Relaxed structures from a DFT study of Sb on Mo's site in free-standing monolayer 2H-MoS2

They can include metastable forms and reference structures, such as a clean host or a free molecule. Learned potentials proposed many of the starting structures, and made any amorphous part.

A slab (Mo35S72Sb, charge +2, net moment 1 μB), relaxed in r2SCAN+rVV10:
108
Lattice="19.0338 0 0 -9.5169 16.4837 0 0 0 19" pbc="T T F"
S 6.361 1.836 7.939
S 9.516 1.834 7.938
S 12.671 1.837 7.941
S -0.004 1.98 7.937
S -1.605 4.649 7.922
S 1.603 4.646 7.922
S 4.773 4.586 7.939
S 7.935 4.58 7.94
S 11.097 4.58 7.941
S 14.26 4.588 7.941
S -3.18 7.34 7.938
S 0 7.348 7.942
S 3.18 7.339 7.938
S 6.348 7.322 7.937
S 9.516 7.319 7.94
S 12.685 7.322 7.937
S -4.749 10.058 7.939
S -1.582 10.073 7.937
S 1.583 10.073 7.937
S 4.749 10.058 7.939
S 7.929 10.055 7.94
S 11.105 10.054 7.94
S -6.292 12.768 7.924
S -3.151 12.806 7.942
S 0 12.815 7.938
S 3.152 12.807 7.943
S 6.293 12.77 7.924
S -7.795 15.488 7.937
S -4.687 15.545 7.923
S 4.686 15.546 7.923
S 7.797 15.494 7.937
S -1.569 15.564 7.939
S 1.568 15.564 7.939
S 3.186 1.838 7.957
S 15.845 1.839 7.959
S 9.516 12.802 7.958
Mo 9.517 0.003 9.5
Mo 7.939 2.749 9.499
Mo 11.093 2.749 9.5
Mo 4.781 2.757 9.499
Mo 14.253 2.758 9.5
Mo -1.635 2.871 9.5
Mo 1.634 2.868 9.499
Mo -3.186 5.518 9.499
Mo -0.001 5.521 9.499
Mo 3.184 5.516 9.498
Mo 6.351 5.499 9.498
Mo 9.516 5.493 9.499
Mo 12.681 5.5 9.499
Mo 4.763 8.237 9.498
Mo 7.928 8.231 9.499
Mo 11.104 8.231 9.499
Mo 14.27 8.237 9.499
Mo -1.59 8.252 9.499
Mo 1.59 8.251 9.498
Mo -6.33 10.964 9.5
Mo -3.164 10.978 9.499
Mo 0.001 10.987 9.499
Mo 3.164 10.978 9.499
Mo 6.33 10.965 9.5
Mo 9.518 10.962 9.5
Mo -7.848 13.632 9.501
Mo 7.849 13.632 9.501
Mo -4.732 13.719 9.5
Mo -1.574 13.731 9.5
Mo 1.574 13.732 9.5
Mo 4.733 13.721 9.501
Sb -9.514 16.479 9.5
Mo -6.214 16.46 9.5
Mo -3.144 16.481 9.5
Mo 3.143 16.481 9.501
Mo 6.211 16.461 9.501
S 3.187 1.839 11.042
S 15.845 1.839 11.042
S 9.516 12.801 11.043
S 6.361 1.837 11.059
S 9.516 1.835 11.061
S 12.671 1.838 11.06
S -0.003 1.981 11.063
S -1.605 4.65 11.077
S 1.603 4.647 11.076
S 4.773 4.587 11.058
S 7.935 4.58 11.057
S 11.097 4.581 11.058
S 14.26 4.589 11.059
S -3.18 7.341 11.06
S 0 7.348 11.056
S 3.18 7.339 11.059
S 6.348 7.322 11.061
S 9.516 7.319 11.058
S 12.685 7.323 11.061
S -4.748 10.057 11.06
S -1.582 10.073 11.061
S 1.583 10.073 11.061
S 4.749 10.057 11.06
S 7.929 10.054 11.059
S 11.105 10.054 11.059
S -6.291 12.767 11.077
S -3.15 12.806 11.057
S 0 12.814 11.061
S 3.152 12.806 11.057
S 6.293 12.769 11.077
S -7.795 15.489 11.064
S -4.686 15.545 11.077
S 4.686 15.546 11.078
S 7.797 15.494 11.064
S -1.569 15.564 11.06
S 1.568 15.564 11.061

A slab (Mo35S72Sb, charge +2, net moment 3 μB), relaxed in r2SCAN+rVV10:
108
Lattice="19.0338 0 0 -9.5169 16.4837 0 0 0 19" pbc="T T F"
S 6.358 1.837 7.94
S 9.514 1.834 7.938
S 12.67 1.837 7.94
S -0.003 1.982 7.935
S -1.606 4.647 7.923
S 1.601 4.646 7.924
S 4.77 4.587 7.941
S 7.933 4.58 7.942
S 11.095 4.58 7.941
S 14.258 4.587 7.94
S -3.183 7.339 7.94
S -0.003 7.347 7.943
S 3.177 7.338 7.94
S 6.346 7.322 7.938
S 9.514 7.318 7.941
S 12.682 7.322 7.938
S -4.752 10.057 7.94
S -1.586 10.073 7.938
S 1.58 10.073 7.939
S 4.747 10.057 7.94
S 7.927 10.053 7.94
S 11.102 10.053 7.94
S -6.296 12.769 7.923
S -3.155 12.807 7.943
S -0.003 12.815 7.938
S 3.149 12.807 7.943
S 6.291 12.769 7.923
S -7.8 15.489 7.934
S -4.692 15.546 7.923
S 4.686 15.546 7.923
S 7.796 15.49 7.934
S -1.573 15.565 7.939
S 1.567 15.565 7.94
S 3.185 1.838 7.957
S 15.844 1.838 7.957
S 9.514 12.801 7.957
Mo 9.514 0.004 9.5
Mo 7.937 2.748 9.5
Mo 11.091 2.748 9.5
Mo 4.778 2.758 9.5
Mo 14.25 2.758 9.5
Mo -1.637 2.867 9.5
Mo 1.631 2.867 9.5
Mo -0.003 5.52 9.5
Mo 3.182 5.515 9.5
Mo 6.349 5.499 9.5
Mo 9.514 5.492 9.5
Mo 12.68 5.499 9.5
Mo 15.846 5.515 9.5
Mo 4.761 8.237 9.5
Mo 7.926 8.231 9.5
Mo 11.102 8.231 9.5
Mo 14.267 8.237 9.5
Mo -1.592 8.251 9.5
Mo 1.587 8.251 9.5
Mo -3.167 10.978 9.5
Mo -0.003 10.987 9.5
Mo 3.162 10.978 9.5
Mo 6.329 10.965 9.5
Mo 9.514 10.961 9.5
Mo 12.7 10.965 9.5
Mo -7.852 13.632 9.5
Mo 7.847 13.632 9.499
Mo -4.737 13.721 9.5
Mo -1.578 13.732 9.5
Mo 1.572 13.732 9.5
Mo 4.732 13.721 9.5
Mo -6.218 16.462 9.5
Mo -3.149 16.481 9.5
Mo 3.144 16.481 9.5
Mo 6.212 16.462 9.499
Sb 9.515 16.481 9.498
S 3.185 1.838 11.043
S 15.844 1.838 11.043
S 9.514 12.801 11.043
S 6.358 1.837 11.06
S 9.514 1.834 11.062
S 12.67 1.837 11.06
S -0.003 1.981 11.064
S -1.607 4.646 11.077
S 1.601 4.646 11.077
S 4.771 4.587 11.06
S 7.933 4.579 11.059
S 11.095 4.579 11.059
S 14.258 4.587 11.06
S -3.183 7.339 11.06
S -0.003 7.347 11.057
S 3.177 7.338 11.061
S 6.346 7.322 11.062
S 9.514 7.318 11.059
S 12.682 7.322 11.062
S -4.752 10.058 11.06
S -1.586 10.073 11.062
S 1.58 10.073 11.062
S 4.747 10.058 11.06
S 7.927 10.054 11.06
S 11.102 10.053 11.06
S -6.296 12.769 11.077
S -3.155 12.807 11.057
S -0.003 12.815 11.061
S 3.149 12.807 11.057
S 6.291 12.769 11.076
S -7.802 15.49 11.065
S -4.692 15.546 11.077
S 4.687 15.546 11.077
S 7.796 15.491 11.064
S -1.573 15.565 11.06
S 1.567 15.565 11.06

A slab (Mo35S72Sb, net moment 1 μB), relaxed in r2SCAN+rVV10:
108
Lattice="19.0338 0 0 -9.5169 16.4837 0 0 0 19" pbc="T T F"
S 6.363 1.831 7.946
S 9.52 1.832 7.943
S 12.683 1.831 7.944
S 4.769 4.592 7.947
S 7.937 4.579 7.944
S 11.105 4.578 7.945
S 14.273 4.58 7.945
S -1.594 4.659 7.921
S 1.609 4.658 7.927
S -3.177 7.344 7.941
S 6.348 7.324 7.943
S 9.519 7.32 7.943
S 12.69 7.322 7.943
S 0.001 7.356 7.942
S 3.178 7.35 7.937
S -4.748 10.064 7.939
S -1.584 10.077 7.939
S 1.579 10.076 7.939
S 4.742 10.059 7.937
S 7.923 10.056 7.945
S 11.11 10.058 7.946
S -6.309 12.783 7.933
S -3.156 12.808 7.943
S -0.003 12.813 7.939
S 3.145 12.801 7.941
S 6.296 12.766 7.932
S -7.801 15.52 7.945
S -4.685 15.547 7.929
S 4.67 15.531 7.923
S 7.763 15.48 7.934
S -1.566 15.559 7.938
S 1.565 15.558 7.94
S 3.192 1.846 7.962
S 15.873 1.824 7.97
S 0.016 1.986 7.956
S 9.515 12.789 7.952
Mo 7.941 2.749 9.5
Mo 11.103 2.746 9.5
Mo 14.268 2.748 9.5
Mo 4.778 2.757 9.5
Mo -1.607 2.887 9.5
Mo 1.644 2.87 9.5
Mo -3.176 5.523 9.5
Mo 0.004 5.536 9.5
Mo 3.184 5.538 9.5
Mo 6.353 5.498 9.5
Mo 9.521 5.492 9.5
Mo 12.691 5.495 9.5
Mo -4.759 8.243 9.5
Mo 4.758 8.243 9.5
Mo 7.932 8.232 9.5
Mo 11.106 8.231 9.5
Mo -1.588 8.257 9.5
Mo 1.59 8.258 9.5
Mo -6.322 10.97 9.5
Mo -3.164 10.981 9.5
Mo -0.003 10.988 9.5
Mo 3.16 10.977 9.5
Mo 6.316 10.959 9.5
Mo 9.515 10.965 9.5
Mo 7.876 13.627 9.5
Mo 11.144 13.647 9.5
Mo -4.732 13.722 9.5
Mo -1.575 13.73 9.5
Mo 1.57 13.726 9.5
Mo 4.719 13.71 9.5
Mo 6.202 16.426 9.5
Sb 9.504 16.424 9.5
Mo -6.222 16.468 9.5
Mo -3.133 16.471 9.5
Mo 0 16.481 9.5
Mo 3.137 16.472 9.5
S 3.192 1.846 11.038
S 15.873 1.824 11.03
S 0.016 1.985 11.044
S 9.515 12.789 11.049
S 6.363 1.831 11.054
S 9.52 1.832 11.057
S 12.683 1.831 11.056
S 4.769 4.592 11.054
S 7.937 4.579 11.057
S 11.105 4.578 11.055
S 14.273 4.58 11.055
S -1.594 4.659 11.079
S 1.609 4.658 11.073
S -3.177 7.344 11.059
S 6.348 7.324 11.057
S 9.519 7.32 11.057
S 12.69 7.322 11.058
S 0.001 7.356 11.058
S 3.178 7.35 11.063
S -4.748 10.064 11.061
S -1.585 10.077 11.061
S 1.579 10.076 11.061
S 4.742 10.059 11.063
S 7.923 10.056 11.055
S 11.11 10.058 11.054
S -6.309 12.783 11.067
S -3.156 12.808 11.057
S -0.004 12.813 11.062
S 3.145 12.801 11.059
S 6.296 12.766 11.068
S -7.802 15.52 11.055
S -4.685 15.547 11.071
S 4.67 15.531 11.077
S 7.764 15.48 11.066
S -1.566 15.559 11.062
S 1.565 15.558 11.061

A slab (Mo35S72Sb, charge +1, net moment 2 μB), relaxed in r2SCAN+rVV10:
108
Lattice="19.0338 0 0 -9.5169 16.4837 0 0 0 19" pbc="T T F"
S 6.372 1.837 7.945
S 9.522 1.836 7.942
S 12.678 1.835 7.942
S 0.02 1.972 7.941
S -1.593 4.645 7.924
S 1.615 4.644 7.931
S 4.777 4.599 7.945
S 7.942 4.585 7.942
S 11.105 4.582 7.944
S 14.269 4.583 7.944
S -3.176 7.338 7.942
S 0.003 7.347 7.944
S 3.179 7.346 7.938
S 6.352 7.328 7.942
S 9.521 7.325 7.944
S 12.689 7.325 7.941
S -4.749 10.063 7.942
S -1.585 10.074 7.939
S 1.579 10.073 7.94
S 4.743 10.057 7.94
S 7.929 10.061 7.942
S 11.104 10.065 7.943
S -6.291 12.781 7.923
S -3.153 12.812 7.944
S -0.004 12.813 7.939
S 3.141 12.802 7.941
S 6.276 12.76 7.923
S -7.799 15.514 7.94
S 4.673 15.538 7.923
S 7.765 15.471 7.938
S -4.688 15.56 7.93
S -1.565 15.563 7.937
S 1.565 15.562 7.94
S 15.861 1.829 7.963
S 3.215 1.856 7.954
S 9.515 12.82 7.963
Sb 0.015 0.008 9.498
Mo 3.293 0.013 9.5
Mo 9.518 0.001 9.501
Mo 11.102 2.75 9.501
Mo 1.658 2.845 9.5
Mo 4.791 2.765 9.501
Mo 7.947 2.755 9.501
Mo 14.261 2.751 9.5
Mo -1.615 2.867 9.5
Mo -3.176 5.513 9.501
Mo 0.007 5.522 9.501
Mo 3.187 5.533 9.501
Mo 6.36 5.504 9.501
Mo 9.522 5.497 9.501
Mo 12.689 5.5 9.501
Mo 4.761 8.241 9.501
Mo 7.933 8.239 9.501
Mo 11.108 8.238 9.501
Mo 14.273 8.24 9.501
Mo -1.587 8.252 9.501
Mo 1.591 8.253 9.501
Mo -6.33 10.975 9.5
Mo -3.164 10.982 9.501
Mo -0.004 10.987 9.501
Mo 3.159 10.978 9.501
Mo 6.322 10.962 9.5
Mo 9.514 10.974 9.5
Mo 7.824 13.632 9.5
Mo -7.841 13.651 9.499
Mo -4.731 13.728 9.5
Mo -1.574 13.734 9.501
Mo 1.57 13.729 9.501
Mo 4.718 13.712 9.5
Mo 6.201 16.443 9.499
Mo -3.131 16.477 9.5
Mo 3.138 16.477 9.5
S 15.861 1.829 11.037
S 3.214 1.855 11.047
S 9.515 12.821 11.037
S 6.372 1.837 11.056
S 9.522 1.836 11.06
S 12.679 1.835 11.059
S 0.02 1.971 11.059
S -1.593 4.644 11.077
S 1.614 4.643 11.071
S 4.777 4.599 11.057
S 7.942 4.584 11.06
S 11.105 4.582 11.058
S 14.269 4.582 11.058
S -3.176 7.338 11.059
S 0.003 7.347 11.058
S 3.179 7.346 11.064
S 6.352 7.328 11.06
S 9.521 7.325 11.058
S 12.689 7.325 11.061
S -4.75 10.063 11.059
S -1.585 10.074 11.063
S 1.579 10.073 11.062
S 4.744 10.057 11.062
S 7.929 10.062 11.059
S 11.104 10.066 11.057
S -6.291 12.782 11.077
S -3.153 12.812 11.057
S -0.004 12.814 11.062
S 3.142 12.803 11.06
S 6.277 12.761 11.077
S -7.8 15.514 11.058
S 4.674 15.538 11.077
S 7.765 15.471 11.06
S -4.689 15.559 11.07
S -1.565 15.563 11.064
S 1.565 15.562 11.061

A slab (Mo35S72Sb, charge +1), relaxed in r2SCAN+rVV10:
108
Lattice="19.0338 0 0 -9.5169 16.4837 0 0 0 19" pbc="T T F"
S 6.356 1.836 7.946
S 9.516 1.835 7.942
S 12.669 1.832 7.939
S 0.027 2.004 7.945
S -1.602 4.649 7.926
S 4.767 4.588 7.947
S 7.933 4.581 7.944
S 11.098 4.583 7.943
S 14.263 4.585 7.945
S 1.605 4.682 7.915
S -3.18 7.344 7.939
S 6.346 7.326 7.943
S 9.517 7.322 7.943
S 12.684 7.324 7.94
S -0.003 7.357 7.943
S 3.178 7.353 7.94
S -4.748 10.059 7.939
S -1.585 10.075 7.939
S 1.579 10.078 7.939
S 4.742 10.061 7.938
S 7.92 10.056 7.941
S 11.103 10.06 7.946
S -6.298 12.775 7.929
S -3.148 12.803 7.943
S 0 12.812 7.938
S 3.146 12.805 7.939
S 6.292 12.767 7.931
S -7.765 15.51 7.941
S -4.66 15.533 7.916
S 4.68 15.546 7.928
S 7.786 15.491 7.945
S -1.562 15.56 7.939
S 1.565 15.561 7.938
S 3.166 1.831 7.974
S 15.851 1.85 7.954
S 9.525 12.796 7.952
Mo 9.518 0 9.5
Mo 7.937 2.75 9.501
Mo 14.254 2.748 9.498
Mo 4.768 2.753 9.5
Mo 11.096 2.751 9.5
Mo -1.645 2.863 9.498
Mo 1.616 2.919 9.499
Mo -3.181 5.525 9.499
Mo 0.002 5.535 9.5
Mo 3.182 5.535 9.501
Mo 6.349 5.5 9.502
Mo 9.515 5.495 9.501
Mo 12.682 5.5 9.5
Mo 4.759 8.244 9.501
Mo 7.93 8.235 9.501
Mo 11.103 8.234 9.501
Mo 14.271 8.24 9.501
Mo -1.593 8.256 9.501
Mo 1.588 8.261 9.501
Mo -6.323 10.967 9.5
Mo -3.164 10.978 9.501
Mo -0.003 10.988 9.501
Mo 3.159 10.982 9.501
Mo 6.319 10.96 9.5
Mo 9.507 10.969 9.5
Mo 7.864 13.65 9.497
Mo 11.161 13.631 9.498
Mo -4.723 13.719 9.5
Mo -1.57 13.729 9.501
Mo 1.572 13.729 9.5
Mo 4.72 13.715 9.499
Mo -6.183 16.425 9.499
Mo -3.133 16.474 9.5
Mo 3.133 16.478 9.498
Mo 6.228 16.459 9.497
Sb 9.509 16.464 9.496
S 3.164 1.829 11.025
S 15.851 1.849 11.04
S 0.026 2.001 11.049
S 9.524 12.798 11.045
S 7.787 15.492 11.048
S 6.356 1.835 11.055
S 9.517 1.834 11.059
S 12.67 1.832 11.058
S -1.602 4.647 11.072
S 4.767 4.587 11.055
S 7.933 4.581 11.058
S 11.099 4.582 11.057
S 14.264 4.584 11.053
S 1.604 4.681 11.085
S -3.18 7.343 11.062
S 6.347 7.326 11.06
S 9.517 7.322 11.059
S 12.684 7.323 11.06
S -0.003 7.356 11.059
S 3.178 7.352 11.063
S -4.749 10.059 11.062
S -1.585 10.075 11.063
S 1.579 10.079 11.064
S 4.743 10.062 11.063
S 7.92 10.058 11.059
S 11.103 10.061 11.054
S -6.299 12.776 11.07
S -3.149 12.804 11.059
S 0.001 12.813 11.063
S 3.147 12.807 11.061
S 6.292 12.77 11.066
S -7.768 15.51 11.054
S -4.661 15.533 11.084
S 4.681 15.547 11.067
S -1.562 15.561 11.062
S 1.567 15.561 11.061

A slab (Mo35S72Sb, charge +2, net moment 1 μB), relaxed in HSE06:
108
Lattice="18.902 0 0 -9.451 16.3696 0 0 0 19" pbc="T T F"
S 6.32 1.825 7.948
S 9.452 1.822 7.946
S 12.584 1.825 7.949
S 0 1.967 7.947
S 7.882 4.549 7.949
S 11.022 4.55 7.949
S -1.592 4.618 7.928
S 1.594 4.616 7.929
S 4.742 4.557 7.949
S 14.162 4.559 7.949
S -3.156 7.291 7.947
S 3.159 7.29 7.948
S 6.305 7.272 7.946
S 9.452 7.269 7.949
S 12.599 7.273 7.946
S -4.714 9.99 7.948
S -1.57 10.005 7.946
S 1.574 10.005 7.946
S 4.717 9.989 7.948
S 7.875 9.984 7.949
S 11.03 9.984 7.949
S -6.247 12.681 7.93
S 0.001 12.727 7.946
S 6.251 12.681 7.929
S -7.743 15.384 7.948
S -4.654 15.44 7.93
S 4.655 15.439 7.929
S 7.747 15.386 7.947
S -1.557 15.457 7.948
S 1.558 15.457 7.948
S 3.17 1.83 7.966
S 15.734 1.829 7.967
S 0.002 7.297 7.951
S -3.129 12.719 7.951
S 3.132 12.72 7.952
S 9.451 12.71 7.967
Sb 0.002 -0.001 9.5
Mo 9.452 0.004 9.5
Mo 4.753 2.741 9.5
Mo 7.886 2.73 9.5
Mo 11.018 2.731 9.5
Mo 14.152 2.742 9.5
Mo -1.624 2.856 9.5
Mo 1.627 2.853 9.5
Mo -3.16 5.481 9.5
Mo 0.001 5.482 9.5
Mo 3.162 5.479 9.5
Mo 6.309 5.462 9.5
Mo 9.452 5.456 9.5
Mo 12.595 5.463 9.5
Mo -1.577 8.195 9.5
Mo 1.58 8.195 9.5
Mo 4.731 8.181 9.5
Mo 7.875 8.175 9.5
Mo 11.029 8.175 9.5
Mo 14.173 8.182 9.5
Mo -6.284 10.891 9.5
Mo -3.141 10.904 9.5
Mo 0.002 10.912 9.5
Mo 3.144 10.904 9.5
Mo 6.287 10.891 9.5
Mo 9.453 10.883 9.5
Mo -7.791 13.536 9.501
Mo 7.793 13.534 9.501
Mo -4.7 13.627 9.5
Mo -1.562 13.638 9.5
Mo 1.565 13.638 9.5
Mo 4.704 13.628 9.5
Mo -6.166 16.349 9.501
Mo 6.166 16.348 9.5
Mo -3.122 16.366 9.5
Mo 3.123 16.366 9.5
S 3.17 1.83 11.034
S 15.734 1.829 11.033
S 0.002 7.297 11.048
S -3.129 12.719 11.049
S 3.132 12.72 11.049
S 9.451 12.709 11.034
S 6.32 1.825 11.052
S 9.452 1.822 11.053
S 12.584 1.825 11.051
S -0.001 1.967 11.053
S 7.882 4.549 11.05
S 11.022 4.55 11.05
S -1.592 4.618 11.071
S 1.594 4.616 11.071
S 4.742 4.558 11.051
S 14.162 4.559 11.051
S -3.156 7.291 11.052
S 3.159 7.289 11.052
S 6.305 7.272 11.054
S 9.452 7.269 11.05
S 12.599 7.273 11.053
S -4.714 9.989 11.052
S -1.57 10.005 11.053
S 1.574 10.004 11.054
S 4.717 9.989 11.052
S 7.875 9.984 11.052
S 11.03 9.984 11.052
S -6.247 12.68 11.071
S 0.001 12.727 11.054
S 6.25 12.681 11.072
S -7.743 15.384 11.054
S -4.654 15.439 11.071
S 4.655 15.44 11.072
S 7.747 15.386 11.054
S -1.557 15.457 11.053
S 1.558 15.457 11.053

A slab (Mo35S72Sb, charge +2, net moment 3 μB), relaxed in HSE06:
108
Lattice="18.902 0 0 -9.451 16.3696 0 0 0 19" pbc="T T F"
S 6.32 1.826 7.949
S 9.452 1.822 7.946
S 12.585 1.825 7.948
S 0.002 1.969 7.945
S 11.022 4.55 7.95
S -1.591 4.616 7.929
S 1.595 4.615 7.929
S 4.742 4.558 7.949
S 14.163 4.558 7.948
S -3.156 7.29 7.948
S 3.159 7.289 7.948
S 6.306 7.272 7.947
S 12.599 7.273 7.946
S -4.715 9.99 7.948
S -1.571 10.005 7.947
S 1.573 10.005 7.947
S 4.717 9.989 7.948
S 7.875 9.983 7.949
S 11.03 9.984 7.949
S -6.249 12.682 7.93
S 0.001 12.728 7.947
S 6.251 12.68 7.929
S -7.745 15.385 7.946
S -4.656 15.441 7.93
S 4.657 15.44 7.928
S 7.746 15.383 7.945
S -1.558 15.458 7.948
S 1.559 15.458 7.948
S 3.171 1.829 7.966
S 15.735 1.828 7.966
S 7.882 4.549 7.95
S 0.002 7.297 7.952
S 9.452 7.269 7.95
S -3.13 12.72 7.952
S 3.132 12.72 7.951
S 9.452 12.709 7.966
Sb 0 0 9.499
Mo 9.452 0.005 9.5
Mo 4.753 2.743 9.501
Mo 7.886 2.73 9.5
Mo 11.018 2.73 9.5
Mo 14.152 2.742 9.5
Mo -1.623 2.853 9.5
Mo 1.627 2.852 9.5
Mo -3.159 5.479 9.5
Mo 0.002 5.481 9.5
Mo 3.163 5.479 9.5
Mo 6.309 5.462 9.501
Mo 9.452 5.456 9.5
Mo 12.596 5.462 9.5
Mo -1.577 8.195 9.5
Mo 1.58 8.195 9.5
Mo 4.731 8.181 9.501
Mo 7.875 8.175 9.501
Mo 11.03 8.175 9.5
Mo 14.173 8.182 9.5
Mo -6.285 10.892 9.5
Mo -3.142 10.904 9.5
Mo 0.001 10.912 9.5
Mo 3.144 10.904 9.5
Mo 6.287 10.891 9.5
Mo 9.452 10.882 9.501
Mo -7.792 13.535 9.501
Mo 7.793 13.534 9.5
Mo -4.703 13.628 9.501
Mo -1.563 13.638 9.5
Mo 1.565 13.638 9.5
Mo 4.704 13.627 9.5
Mo 6.168 16.348 9.499
Mo -6.167 16.35 9.501
Mo -3.124 16.366 9.501
Mo 3.126 16.366 9.5
S 3.17 1.829 11.035
S 15.735 1.828 11.033
S 0.001 7.297 11.049
S -3.13 12.72 11.049
S 3.132 12.72 11.049
S 9.452 12.71 11.035
S 6.32 1.826 11.052
S 9.453 1.822 11.054
S 12.585 1.825 11.051
S 0.001 1.968 11.054
S 7.883 4.549 11.051
S 11.023 4.549 11.051
S -1.592 4.616 11.071
S 1.594 4.615 11.071
S 4.742 4.558 11.052
S 14.163 4.558 11.051
S -3.156 7.29 11.052
S 3.159 7.289 11.053
S 6.306 7.272 11.054
S 9.453 7.269 11.051
S 12.599 7.273 11.054
S -4.715 9.99 11.052
S -1.571 10.005 11.054
S 1.573 10.005 11.054
S 4.717 9.989 11.053
S 7.874 9.984 11.052
S 11.03 9.984 11.052
S -6.249 12.682 11.071
S 0.001 12.728 11.053
S 6.251 12.681 11.071
S -7.745 15.385 11.054
S -4.656 15.44 11.072
S 4.657 15.44 11.071
S 7.746 15.384 11.054
S -1.558 15.458 11.053
S 1.56 15.458 11.052

A slab (Mo35S72Sb, charge +2, net moment 1 μB), relaxed in HSE06:
108
Lattice="18.902 0 0 -9.451 16.3696 0 0 0 19" pbc="T T F"
S 6.318 1.826 7.949
S 9.45 1.823 7.947
S 12.582 1.825 7.948
S 0.002 1.968 7.946
S 7.881 4.55 7.95
S 11.021 4.55 7.95
S -1.593 4.617 7.928
S 1.593 4.618 7.929
S 4.741 4.559 7.949
S 14.161 4.558 7.948
S -3.159 7.291 7.947
S 3.157 7.291 7.948
S 6.304 7.273 7.947
S 9.451 7.269 7.95
S 12.597 7.273 7.946
S -4.717 9.99 7.948
S -1.573 10.005 7.947
S 1.57 10.005 7.947
S 4.714 9.989 7.948
S 7.872 9.983 7.949
S 11.027 9.985 7.949
S -6.251 12.683 7.93
S -0.002 12.727 7.947
S 6.247 12.679 7.929
S -7.747 15.388 7.948
S -4.656 15.44 7.93
S 4.652 15.439 7.929
S 7.742 15.382 7.946
S -1.559 15.458 7.948
S 1.556 15.458 7.948
S 3.17 1.83 7.967
S 15.733 1.829 7.967
S -0.001 7.298 7.951
S -3.133 12.72 7.952
S 3.128 12.719 7.951
S 9.451 12.71 7.967
Mo 9.449 0.004 9.5
Sb 18.897 -0.001 9.5
Mo 4.75 2.743 9.5
Mo 7.885 2.731 9.5
Mo 11.017 2.731 9.5
Mo 14.15 2.741 9.499
Mo -1.626 2.854 9.5
Mo 1.625 2.855 9.5
Mo -3.161 5.48 9.5
Mo 0 5.482 9.5
Mo 3.161 5.481 9.5
Mo 6.308 5.463 9.5
Mo 9.451 5.456 9.5
Mo 12.594 5.463 9.5
Mo -1.58 8.195 9.5
Mo 1.578 8.196 9.5
Mo 4.729 8.181 9.5
Mo 7.873 8.175 9.501
Mo 11.028 8.175 9.5
Mo 14.171 8.182 9.5
Mo -6.287 10.892 9.501
Mo -3.144 10.904 9.5
Mo -0.002 10.912 9.5
Mo 3.141 10.904 9.5
Mo 6.284 10.89 9.501
Mo 9.449 10.883 9.501
Mo -7.794 13.535 9.501
Mo 7.789 13.535 9.5
Mo -4.704 13.629 9.501
Mo -1.565 13.638 9.5
Mo 1.562 13.638 9.5
Mo 4.7 13.626 9.5
Mo 6.165 16.347 9.499
Mo -6.167 16.35 9.501
Mo -3.124 16.367 9.501
Mo 3.122 16.366 9.5
S 3.17 1.831 11.034
S 15.733 1.829 11.032
S -0.001 7.297 11.049
S -3.132 12.72 11.049
S 3.128 12.719 11.049
S 9.45 12.71 11.034
S 6.319 1.826 11.052
S 9.451 1.823 11.054
S 12.582 1.825 11.051
S 0.001 1.968 11.053
S 7.881 4.55 11.051
S 11.021 4.55 11.05
S -1.593 4.617 11.071
S 1.593 4.618 11.071
S 4.74 4.559 11.052
S 14.161 4.558 11.051
S -3.158 7.29 11.052
S 3.156 7.291 11.053
S 6.304 7.273 11.054
S 9.451 7.269 11.051
S 12.597 7.273 11.054
S -4.717 9.99 11.052
S -1.573 10.005 11.054
S 1.57 10.005 11.054
S 4.714 9.989 11.053
S 7.871 9.984 11.052
S 11.027 9.985 11.052
S -6.25 12.682 11.072
S -0.002 12.727 11.054
S 6.246 12.68 11.071
S -7.748 15.388 11.053
S -4.656 15.44 11.072
S 4.653 15.439 11.071
S 7.742 15.382 11.053
S -1.559 15.458 11.053
S 1.556 15.458 11.052
